Relaxed surfaces of Tm4S3 (Cmmm)

Miller indices refer to the conventional cell with roughly a = 7.6 Å, b = 10.8 Å, c = 3.8 Å. A slab's termination, or an adsorbate's site, needn't be the most stable one. Unless it was free, the lattice is the bulk crystal's, which may come from another functional.

A (010) slab (9 S and 12 Tm atoms), relaxed in r2SCAN with the first 7 atoms held:
21
Lattice="3.7826 0 0 0 7.5609 0 0 0 28.6497" pbc="T T F"
S 1.891 0 12.987
Tm 0 1.925 12.987
Tm 0 5.636 12.987
Tm 1.891 3.78 15.649
Tm 1.891 0 15.663
S 0 1.89 15.656
S 0 5.671 15.656
S 1.891 3.78 7.487
Tm 0 1.867 7.765
Tm 0 5.694 7.765
Tm 1.891 3.78 10.247
Tm 1.891 0 10.271
S 0 1.903 10.354
S 0 5.658 10.354
Tm 0 1.882 18.345
S 1.891 3.78 18.261
Tm 0 5.679 18.345
Tm 1.891 0 20.53
Tm 1.891 3.78 20.82
S 0 1.888 21.161
S 0 5.673 21.161
